Relaxed structures from a DFT study of the aqueous cleavage of the Si-Si bond of SiH2(OH)-SiH2PH2 (a cluster model of phosphorus-doped silicon) by F⁻; 3 further explicit waters

They can include metastable forms and fragments. Learned potentials proposed many of the starting structures.

The reactants' complex (1 F, 13 H, 4 O, 1 P and 2 Si atoms, charge -1, singlet), relaxed in B3LYP-D4 in a continuum of water:
21
pbc="F F F"
O -1.692 0.793 -0.328
Si -0.637 2.066 -0.353
Si 1.406 1.469 -1.355
P 2.496 -0.22 -0.286
F -1.495 -0.933 1.468
O 0.295 -0.04 3.147
O -1.252 -1.314 -2.199
O -0.703 -2.947 0.033
H -1.613 0.104 0.421
H -1.288 3.157 -1.129
H -0.373 2.565 1.025
H 1.196 1.037 -2.764
H 2.34 2.63 -1.377
H 1.326 -0.963 0.025
H 2.546 0.453 0.965
H -0.379 -0.385 2.502
H 1.036 0.243 2.592
H -1.019 -1.97 -1.505
H -1.464 -0.513 -1.676
H 0.253 -3.031 0.16
H -0.978 -2.2 0.635

The products' complex (1 F, 13 H, 4 O, 1 P and 2 Si atoms, charge -1, singlet), relaxed in B3LYP-D4 in a continuum of water:
21
pbc="F F F"
O -1.716 -0.65 -0.341
Si -1.216 -2.11 -0.694
Si 2.352 0.097 0.84
P 2.169 0.064 -1.422
F -2.456 -3.199 -0.694
O -1.762 0.396 2.065
O -0.662 2.727 0.94
O -0.986 1.548 -1.606
H -2.693 0.5 2.31
H -0.267 -2.693 0.294
H -0.656 -2.241 -2.067
H 3.396 -0.831 1.345
H 2.697 1.48 1.251
H 3.566 0.143 -1.668
H 2.098 -1.351 -1.53
H -1.776 -0.051 1.16
H 1.045 -0.28 1.424
H -0.738 2.423 0.007
H -1.044 1.973 1.443
H -0.074 1.366 -1.888
H -1.276 0.69 -1.169

An intermediate (1 F, 13 H, 4 O, 1 P and 2 Si atoms, charge -1, singlet), relaxed in B3LYP-D4 in a continuum of water:
21
pbc="F F F"
O -0.332 -0.91 -1.977
Si -0.51 -1.458 -0.278
Si 1.539 -0.61 0.541
P 3.126 0.013 -0.981
F -0.818 -1.903 1.535
O -1.576 0.318 2.786
O -0.562 1.774 -1.734
O -1.362 2.426 0.898
H 0.502 -1.164 -2.401
H -0.541 -2.917 -0.577
H -1.794 -0.717 -0.194
H 1.347 0.588 1.409
H 2.225 -1.621 1.4
H 2.291 0.901 -1.712
H 2.915 -1.084 -1.862
H -1.332 -0.544 2.367
H -2.51 0.224 3.025
H 0.325 2.145 -1.848
H -0.448 0.798 -1.893
H -1.077 2.101 0.015
H -1.408 1.639 1.482

An intermediate (1 F, 13 H, 4 O, 1 P and 2 Si atoms, charge -1, singlet), relaxed in B3LYP-D4 in a continuum of water:
21
pbc="F F F"
O 0.452 1.662 -1.303
Si 0.656 2.561 0.035
Si -1.888 -0.489 -0.964
P -2.175 -0.534 1.338
F 1.571 1.739 1.117
O 1.307 -2.336 -0.387
O 1.057 -0.984 2.024
O 2.457 -0.302 -1.945
H -0.341 0.987 -1.297
H 1.437 3.766 -0.294
H -0.615 2.833 0.733
H -3.308 -0.634 -1.482
H -1.472 -1.95 -1.092
H -3.387 -1.239 1.573
H -2.732 0.759 1.526
H 0.39 -2.35 -0.711
H 1.242 -1.889 0.493
H 0.077 -0.899 2.036
H 1.361 -0.085 1.811
H 1.824 0.427 -1.794
H 2.085 -1.043 -1.415

A reactant or product on its own (7 H, 1 O, 1 P and 2 Si atoms, singlet), relaxed in B3LYP-D4 in a continuum of water:
11
pbc="F F F"
O 2.078 0.296 0.487
Si 1.062 -0.996 0.191
Si -0.855 -0.26 -0.948
P -1.782 1.517 0.136
H 1.685 1.099 0.863
H 1.89 -1.956 -0.581
H 0.65 -1.643 1.468
H -1.884 -1.332 -1.028
H -0.531 0.183 -2.331
H -1.768 0.896 1.415
H -0.546 2.196 0.326

A reactant or product on its own (5 H, 1 P and 1 Si atoms, singlet), relaxed in B3LYP-D4 in a continuum of water:
7
pbc="F F F"
Si -0.003 -0.775 0.299
P 0.438 1.436 0.046
H 1.285 -1.513 0.253
H -0.624 -0.974 1.634
H -0.911 -1.323 -0.741
H -0.92 1.808 -0.149
H 0.735 1.341 -1.341
